Relaxed point defects in Zr3Ni6Al2 (Im-3m)

Each is one defect in a periodic cell, named by the atoms that it adds and removes. Nearby atoms may have rearranged, and its site needn't be the most stable one. Unless it was free, the lattice is the bulk crystal's, which may come from another functional.

One interstitial H atom (Al8HNi24Zr12), relaxed in r2SCAN with the lattice free:
45
Lattice="-8.5421 0 0 0 -8.5421 0 -8.5421 -8.5421 8.5421" pbc="T T T"
Ni -4.257 -7.177 1.335
Ni -7.174 -4.261 1.335
Ni -1.341 -4.261 1.335
Ni -4.257 -1.344 1.335
Zr -4.257 -4.261 1.859
Al -6.397 -6.4 2.112
Al -2.118 -6.4 2.112
Al -6.397 -2.122 2.112
Al -2.118 -2.122 2.112
Zr -8.528 -8.532 2.371
Ni -5.608 -8.532 2.901
Ni -2.907 -8.532 2.901
Ni -8.528 -5.611 2.901
Ni -8.528 -2.911 2.901
Zr -4.257 -10.41 4.251
Ni -9.883 -9.886 4.251
Ni -7.174 -9.886 4.251
Ni -9.883 -7.177 4.251
Ni -7.174 -7.177 4.251
Zr -4.257 -6.653 4.251
Zr -10.407 -4.261 4.251
Zr -6.65 -4.261 4.251
Ni -8.528 -11.453 5.601
Ni -11.449 -8.532 5.601
Ni -5.608 -8.532 5.601
Ni -8.528 -5.611 5.601
Zr -8.528 -8.532 6.132
Al -10.66 -10.664 6.39
Al -6.397 -10.664 6.39
Al -10.66 -6.4 6.39
Al -6.397 -6.4 6.39
Zr -12.8 -12.803 6.644
Ni -9.883 -12.803 7.168
Ni -7.174 -12.803 7.168
Ni -12.8 -9.886 7.168
Ni -12.8 -7.177 7.168
Zr -8.528 -14.683 8.522
Ni -14.15 -14.153 8.522
Ni -11.449 -14.153 8.522
Ni -14.15 -11.453 8.522
Ni -11.449 -11.453 8.522
Zr -8.528 -10.922 8.522
Zr -14.68 -8.532 8.522
Zr -10.919 -8.532 8.522
H -8.528 -8.532 8.522

One interstitial F atom (Al12FNi36Zr18), relaxed in r2SCAN with the lattice free:
67
Lattice="0 -8.5475 0 -12.8247 4.2738 -4.2738 -25.6495 17.0951 -17.0951" pbc="T T T"
Zr -34.179 17.076 -19.463
Al -32.042 10.666 -19.21
Al -32.042 14.939 -19.21
Ni -29.909 9.884 -18.429
Ni -32.825 12.803 -18.426
Ni -29.909 15.721 -18.429
Zr -31.787 8.529 -17.073
Zr -28.07 8.529 -17.073
F -25.629 8.529 -17.073
Zr -25.629 10.965 -17.073
Ni -31.259 11.45 -17.073
Ni -28.548 11.446 -17.073
Ni -31.259 14.155 -17.073
Ni -28.548 14.159 -17.073
Zr -25.629 14.64 -17.073
Ni -29.909 7.173 -15.718
Ni -29.909 9.884 -15.718
Ni -26.987 12.803 -15.716
Ni -24.272 12.803 -15.716
Al -27.771 6.391 -14.936
Al -23.488 6.391 -14.936
Al -27.771 10.667 -14.936
Al -23.488 10.667 -14.936
Zr -25.629 8.529 -14.637
Ni -25.629 5.614 -14.158
Ni -22.711 8.529 -14.156
Ni -25.629 11.444 -14.158
Zr -23.748 4.255 -12.8
Zr -21.354 6.644 -12.8
Ni -24.272 7.171 -12.8
Ni -24.272 9.887 -12.8
Zr -21.354 10.413 -12.8
Ni -22.711 8.529 -11.443
Ni -20 8.529 -11.447
Zr -17.08 8.529 -10.915
Al -19.217 2.118 -10.663
Al -19.217 6.392 -10.663
Zr -21.354 4.255 -10.41
Ni -18.434 4.255 -9.879
Ni -15.723 4.255 -9.882
Zr -14.686 -0.019 -8.526
Zr -17.08 2.371 -8.526
Ni -14.162 2.897 -8.526
Ni -14.162 5.613 -8.526
Zr -17.08 6.139 -8.526
Ni -12.805 -1.377 -7.167
Ni -12.805 1.34 -7.167
Ni -15.723 4.255 -7.17
Zr -12.805 4.255 -6.688
Al -14.946 -2.155 -6.39
Al -10.663 -2.155 -6.39
Al -14.946 2.117 -6.39
Al -10.663 2.117 -6.39
Ni -8.525 -2.937 -5.608
Ni -14.162 -0.019 -5.61
Ni -11.447 -0.019 -5.61
Ni -8.525 2.899 -5.608
Zr -10.364 -4.293 -4.252
Zr -6.647 -4.293 -4.252
Ni -9.886 -1.375 -4.252
Ni -7.175 -1.371 -4.252
Ni -9.886 1.338 -4.252
Ni -7.175 1.334 -4.252
Ni -8.525 -5.648 -2.897
Ni -8.525 -2.937 -2.897
Ni -5.609 -0.019 -2.9
Zr -4.255 -4.293 -1.863

One interstitial N atom (Al12NNi36Zr18), relaxed in r2SCAN with the lattice free:
67
Lattice="0 -8.5312 0 -12.804 4.2656 -4.2656 -25.6079 17.0624 -17.0624" pbc="T T T"
Zr -34.138 17.062 -19.451
Ni -32.798 12.796 -18.416
Ni -29.867 15.713 -18.417
Ni -29.867 18.41 -18.417
Ni -31.218 11.449 -17.069
Ni -28.517 11.443 -17.069
Ni -31.218 14.143 -17.069
Ni -28.517 14.149 -17.069
Zr -31.741 17.062 -17.069
Zr -27.908 17.062 -17.069
Ni -29.867 9.878 -15.721
Ni -26.951 12.796 -15.725
Ni -24.261 12.796 -15.725
Ni -29.867 15.713 -15.721
Al -27.748 10.678 -14.921
Al -23.463 10.678 -14.921
Al -27.748 14.914 -14.921
Al -23.463 14.914 -14.921
Zr -25.606 8.53 -14.761
Ni -22.695 8.53 -14.156
Ni -25.606 11.445 -14.154
Ni -25.606 14.146 -14.154
Zr -21.334 6.647 -12.803
Ni -24.261 7.187 -12.803
Ni -24.261 9.874 -12.803
Zr -21.334 10.413 -12.803
Zr -23.723 12.796 -12.803
Ni -22.695 8.53 -11.451
Ni -19.994 8.53 -11.456
Zr -17.073 8.53 -10.92
Al -19.204 6.398 -10.67
Al -19.204 10.663 -10.67
Zr -21.334 4.265 -10.421
Ni -18.414 4.265 -9.885
Ni -15.713 4.265 -9.89
Zr -17.073 2.382 -8.538
Ni -14.147 2.921 -8.538
Ni -14.147 5.608 -8.538
Zr -17.073 6.148 -8.538
Zr -14.685 8.53 -8.538
Ni -12.802 1.35 -7.187
Ni -15.713 4.265 -7.185
Ni -12.802 7.18 -7.187
Zr -12.802 4.265 -6.58
Al -14.944 2.117 -6.42
Al -10.659 2.117 -6.42
Al -14.944 6.413 -6.42
Al -10.659 6.413 -6.42
Ni -14.147 -0.001 -5.616
Ni -11.457 -0.001 -5.616
Ni -8.54 2.917 -5.62
Ni -8.54 5.613 -5.62
Zr -12.802 -1.959 -4.272
Ni -9.891 -1.354 -4.272
Ni -7.19 -1.348 -4.272
Ni -7.19 1.346 -4.272
Ni -9.891 1.352 -4.272
Zr -12.802 1.957 -4.272
N -12.802 4.265 -4.272
Zr -10.499 4.265 -4.272
Zr -6.667 4.265 -4.272
Ni -8.54 -2.918 -2.924
Ni -5.61 -0.001 -2.925
Ni -8.54 2.917 -2.924
Al -6.4 -2.134 -2.139
Al -6.4 2.132 -2.139
Zr -4.27 -4.266 -1.889

One interstitial P atom (Al12Ni36PZr18), relaxed in r2SCAN with the lattice free:
67
Lattice="0 -8.5775 0 -12.8841 4.2888 -4.2888 -25.7682 17.155 -17.155" pbc="T T T"
Zr -34.343 17.154 -19.558
Ni -32.99 12.865 -18.517
Ni -30.076 15.774 -18.542
Ni -30.076 18.534 -18.542
Ni -31.426 11.51 -17.162
Ni -28.72 11.513 -17.162
Ni -31.426 14.221 -17.162
Ni -28.72 14.218 -17.162
Zr -31.924 17.154 -17.162
Zr -28.281 17.154 -17.162
Ni -30.076 9.957 -15.781
Ni -27.176 12.865 -15.76
Ni -24.356 12.865 -15.76
Ni -30.076 15.774 -15.781
Al -27.932 10.727 -15.012
Al -23.6 10.727 -15.012
Al -27.932 15.004 -15.012
Al -23.6 15.004 -15.012
Zr -25.766 8.577 -14.643
Ni -22.812 8.577 -14.225
Ni -25.766 11.507 -14.231
Ni -25.766 14.223 -14.231
Zr -21.459 6.684 -12.873
Ni -24.356 7.175 -12.873
Ni -24.356 9.979 -12.873
Zr -21.459 10.469 -12.873
Zr -23.873 12.865 -12.873
Ni -22.812 8.577 -11.52
Ni -20.106 8.577 -11.517
Zr -17.189 8.577 -10.98
Al -19.324 6.432 -10.728
Al -19.324 10.721 -10.728
Zr -21.459 4.288 -10.477
Ni -18.542 4.288 -9.94
Ni -15.835 4.288 -9.937
Zr -17.189 2.395 -8.584
Ni -14.292 2.886 -8.584
Ni -14.292 5.69 -8.584
Zr -17.189 6.181 -8.584
Zr -14.775 8.577 -8.584
Ni -12.882 1.357 -7.226
Ni -15.835 4.288 -7.231
Ni -12.882 7.219 -7.226
Zr -12.882 4.288 -6.814
Al -15.048 2.138 -6.445
Al -10.716 2.138 -6.445
Al -15.048 6.438 -6.445
Al -10.716 6.438 -6.445
Ni -14.292 -0.001 -5.697
Ni -11.472 -0.001 -5.697
Ni -8.572 2.908 -5.676
Ni -8.572 5.668 -5.676
Zr -12.882 -1.771 -4.295
Ni -9.928 -1.353 -4.295
Ni -7.222 -1.357 -4.295
Ni -9.928 1.352 -4.295
Ni -7.222 1.355 -4.295
Zr -12.882 1.769 -4.295
P -12.882 4.288 -4.295
Zr -10.367 4.288 -4.295
Zr -6.724 4.288 -4.295
Ni -8.572 -2.909 -2.915
Ni -5.658 -0.001 -2.939
Ni -8.572 2.908 -2.915
Al -6.44 -2.145 -2.151
Al -6.44 2.143 -2.151
Zr -4.305 -4.29 -1.899

One interstitial B atom (Al12BNi36Zr18), relaxed in r2SCAN with the lattice free:
67
Lattice="0 -8.5506 0 -12.8451 4.2753 -4.2753 -25.6901 17.1012 -17.1012" pbc="T T T"
Zr -34.262 17.09 -19.49
Ni -32.884 12.815 -18.468
Ni -29.978 15.727 -18.46
Ni -29.978 18.453 -18.46
Zr -25.707 10.924 -17.098
Ni -31.323 11.468 -17.098
Ni -28.626 11.465 -17.098
Ni -31.323 14.162 -17.098
Ni -28.626 14.164 -17.098
Zr -25.707 14.706 -17.098
Zr -31.876 17.09 -17.098
Zr -28.119 17.09 -17.098
Ni -24.355 12.815 -15.75
Ni -29.978 9.902 -15.735
Ni -27.052 12.815 -15.748
Ni -29.978 15.727 -15.735
Al -27.839 10.677 -14.96
Al -23.569 10.668 -14.969
Al -27.839 14.952 -14.96
Al -23.569 14.962 -14.969
Zr -25.707 8.54 -14.713
Ni -22.795 8.54 -14.193
Ni -25.7 11.452 -14.185
Ni -25.7 14.178 -14.185
Zr -21.416 6.656 -12.822
Ni -24.355 7.192 -12.822
Ni -24.355 9.887 -12.822
Zr -21.416 10.423 -12.822
Zr -23.802 12.815 -12.822
B -21.416 12.815 -12.822
Ni -22.795 8.54 -11.451
Ni -20.038 8.54 -11.451
Zr -17.126 8.54 -10.931
Al -19.264 6.411 -10.675
Al -19.264 10.668 -10.675
Zr -21.416 4.264 -10.43
Ni -18.478 4.264 -9.894
Ni -15.781 4.264 -9.896
Zr -17.126 2.373 -8.547
Ni -14.207 2.915 -8.547
Ni -14.207 5.614 -8.547
Zr -17.126 6.155 -8.547
Zr -14.714 8.54 -8.547
Ni -12.855 1.352 -7.184
Ni -15.781 4.264 -7.197
Ni -12.855 7.177 -7.184
Zr -12.861 4.264 -6.656
Al -14.994 2.127 -6.409
Al -10.724 2.136 -6.4
Al -14.994 6.402 -6.409
Al -10.724 6.392 -6.4
Ni -14.207 -0.011 -5.621
Ni -11.51 -0.011 -5.619
Ni -8.571 2.914 -5.622
Ni -8.571 5.615 -5.622
Ni -9.949 -1.382 -4.272
Ni -7.193 -1.382 -4.272
Ni -9.949 1.36 -4.272
Ni -7.193 1.36 -4.272
Zr -10.459 4.264 -4.272
Zr -6.683 4.264 -4.272
Ni -8.571 -2.936 -2.921
Ni -5.633 -0.011 -2.924
Ni -8.571 2.914 -2.921
Al -6.419 -2.158 -2.143
Al -6.419 2.136 -2.143
Zr -4.281 -4.286 -1.887

One interstitial O atom (Al12Ni36OZr18), relaxed in r2SCAN with the lattice free:
67
Lattice="0 -8.5311 0 -12.8031 4.2656 -4.2656 -25.6063 17.0622 -17.0622" pbc="T T T"
Zr -34.138 17.072 -19.452
Ni -29.866 9.888 -18.416
Ni -32.794 12.806 -18.417
Ni -29.866 15.724 -18.416
Zr -31.744 8.54 -17.069
Zr -27.939 8.54 -17.069
Ni -31.217 11.458 -17.069
Ni -28.513 11.452 -17.069
Ni -31.217 14.154 -17.069
Ni -28.513 14.16 -17.069
Ni -29.866 7.193 -15.722
Ni -29.866 9.888 -15.722
Ni -26.946 12.806 -15.727
Ni -24.262 12.806 -15.727
Al -27.743 6.397 -14.925
Al -23.465 6.397 -14.925
Al -27.743 10.684 -14.925
Al -23.465 10.684 -14.925
Zr -25.604 8.54 -14.733
Ni -25.604 5.627 -14.155
Ni -22.695 8.54 -14.157
Ni -25.604 11.454 -14.155
Zr -23.722 4.275 -12.803
Zr -21.335 6.658 -12.803
Ni -24.262 7.199 -12.803
Ni -24.262 9.882 -12.803
Zr -21.335 10.423 -12.803
Ni -19.991 8.54 -11.455
Ni -22.695 8.54 -11.45
Zr -17.07 8.54 -10.921
Al -19.203 2.142 -10.67
Al -19.203 6.408 -10.67
Zr -21.335 4.275 -10.42
Ni -18.414 4.275 -9.886
Ni -15.71 4.275 -9.891
Zr -14.683 0.009 -8.538
Zr -17.07 2.393 -8.538
Ni -14.143 2.933 -8.538
Ni -14.143 5.617 -8.538
Zr -17.07 6.157 -8.538
Ni -12.801 -1.343 -7.185
Ni -12.801 1.361 -7.185
Ni -15.71 4.275 -7.184
Zr -12.801 4.275 -6.608
Al -14.94 -2.113 -6.416
Al -10.662 -2.113 -6.416
Al -14.94 2.131 -6.416
Al -10.662 2.131 -6.416
Ni -8.539 -2.909 -5.619
Ni -14.143 0.009 -5.614
Ni -11.459 0.009 -5.614
Ni -8.539 2.928 -5.619
O -12.801 -4.256 -4.272
Zr -10.466 -4.256 -4.272
Zr -6.661 -4.256 -4.272
Zr -12.801 -1.921 -4.272
Ni -9.892 -1.344 -4.272
Ni -7.188 -1.339 -4.272
Ni -9.892 1.363 -4.272
Ni -7.188 1.357 -4.272
Zr -12.801 1.939 -4.272
Ni -8.539 -5.603 -2.925
Ni -8.539 -2.909 -2.925
Ni -5.611 0.009 -2.924
Al -6.399 -6.389 -2.139
Al -6.399 -2.123 -2.139
Zr -4.267 -4.256 -1.889

One interstitial C atom (Al12CNi36Zr18), relaxed in r2SCAN with the lattice free:
67
Lattice="0 -8.5392 0 -12.8188 4.2696 -4.2696 -25.6375 17.0785 -17.0785" pbc="T T T"
Zr -34.174 17.078 -19.468
Ni -32.834 12.808 -18.433
Ni -29.905 15.724 -18.439
Ni -29.905 18.432 -18.439
Ni -31.256 11.46 -17.085
Ni -28.557 11.457 -17.085
Ni -31.256 14.156 -17.085
Ni -28.557 14.159 -17.085
Zr -31.771 17.078 -17.085
Zr -27.958 17.078 -17.085
Ni -29.905 9.892 -15.731
Ni -26.994 12.808 -15.731
Ni -24.277 12.808 -15.731
Ni -29.905 15.724 -15.731
Al -27.784 10.689 -14.934
Al -23.486 10.689 -14.934
Al -27.784 14.927 -14.934
Al -23.486 14.927 -14.934
Zr -25.635 8.538 -14.754
Ni -22.714 8.538 -14.167
Ni -25.635 11.458 -14.166
Ni -25.635 14.158 -14.166
Zr -21.355 6.652 -12.815
Ni -24.277 7.184 -12.815
Ni -24.277 9.892 -12.815
Zr -21.355 10.425 -12.815
Zr -23.75 12.808 -12.815
Ni -22.714 8.538 -11.464
Ni -20.015 8.538 -11.467
Zr -17.096 8.538 -10.929
Al -19.226 6.404 -10.681
Al -19.226 10.673 -10.681
Zr -21.355 4.269 -10.432
Ni -18.437 4.269 -9.894
Ni -15.738 4.269 -9.897
Zr -17.096 2.382 -8.546
Ni -14.175 2.915 -8.546
Ni -14.175 5.623 -8.546
Zr -17.096 6.155 -8.546
Zr -14.702 8.538 -8.546
Ni -12.817 1.35 -7.195
Ni -15.738 4.269 -7.194
Ni -12.817 7.188 -7.195
Zr -12.817 4.269 -6.607
Al -14.966 2.118 -6.427
Al -10.668 2.118 -6.427
Al -14.966 6.42 -6.427
Al -10.668 6.42 -6.427
Ni -14.175 -0.001 -5.63
Ni -11.458 -0.001 -5.63
Ni -8.547 2.915 -5.63
Ni -8.547 5.623 -5.63
Zr -12.817 -1.939 -4.276
Ni -9.895 -1.352 -4.276
Ni -7.196 -1.349 -4.276
Ni -7.196 1.347 -4.276
Ni -9.895 1.35 -4.276
Zr -12.817 1.937 -4.276
C -12.817 4.269 -4.276
Zr -10.494 4.269 -4.276
Zr -6.681 4.269 -4.276
Ni -8.547 -2.916 -2.922
Ni -5.618 -0.001 -2.928
Ni -8.547 2.915 -2.922
Al -6.407 -2.136 -2.141
Al -6.407 2.134 -2.141
Zr -4.278 -4.271 -1.893

One interstitial Co atom (Al12CoNi36Zr18), relaxed in r2SCAN with the lattice free:
67
Lattice="0 -8.5805 0 -12.8564 4.2902 -4.2902 -25.7128 17.161 -17.161" pbc="T T T"
Zr -34.253 17.183 -19.53
Al -32.126 10.748 -19.269
Al -32.126 15.038 -19.269
Ni -29.99 9.977 -18.498
Ni -32.903 12.893 -18.488
Ni -29.99 15.809 -18.498
Zr -31.862 8.603 -17.124
Zr -28.173 8.603 -17.124
Co -25.698 8.603 -17.124
Zr -25.698 11.089 -17.124
Ni -31.349 11.529 -17.124
Ni -28.629 11.53 -17.124
Ni -31.349 14.257 -17.124
Ni -28.629 14.256 -17.124
Zr -25.698 14.696 -17.124
Ni -29.99 7.229 -15.75
Ni -29.99 9.977 -15.75
Ni -27.092 12.893 -15.732
Ni -24.304 12.893 -15.732
Al -27.878 6.43 -14.952
Al -23.517 6.43 -14.952
Al -27.878 10.775 -14.952
Al -23.517 10.775 -14.952
Zr -25.698 8.603 -14.637
Ni -25.698 5.681 -14.202
Ni -22.767 8.603 -14.197
Ni -25.698 11.524 -14.202
Zr -23.82 4.312 -12.834
Zr -21.397 6.719 -12.834
Ni -24.304 7.21 -12.834
Ni -24.304 9.995 -12.834
Zr -21.397 10.487 -12.834
Ni -22.767 8.603 -11.471
Ni -20.046 8.603 -11.47
Zr -17.143 8.603 -10.95
Al -19.27 2.167 -10.689
Al -19.27 6.458 -10.689
Zr -21.397 4.312 -10.427
Ni -18.493 4.312 -9.907
Ni -15.773 4.312 -9.906
Zr -14.719 0.022 -8.543
Zr -17.143 2.428 -8.543
Ni -14.236 2.92 -8.543
Ni -14.236 5.705 -8.543
Zr -17.143 6.196 -8.543
Ni -12.841 -1.347 -7.175
Ni -12.841 1.391 -7.175
Ni -15.773 4.312 -7.181
Zr -12.841 4.312 -6.74
Al -15.022 -2.096 -6.426
Al -10.661 -2.096 -6.426
Al -15.022 2.14 -6.426
Al -10.661 2.14 -6.426
Ni -8.549 -2.894 -5.627
Ni -14.236 0.022 -5.645
Ni -11.447 0.022 -5.645
Ni -8.549 2.938 -5.627
Zr -10.367 -4.268 -4.253
Zr -6.677 -4.268 -4.253
Ni -9.91 -1.341 -4.253
Ni -7.19 -1.342 -4.253
Ni -9.91 1.385 -4.253
Ni -7.19 1.386 -4.253
Ni -8.549 -5.642 -2.879
Ni -8.549 -2.894 -2.879
Ni -5.637 0.022 -2.889
Zr -4.286 -4.268 -1.847
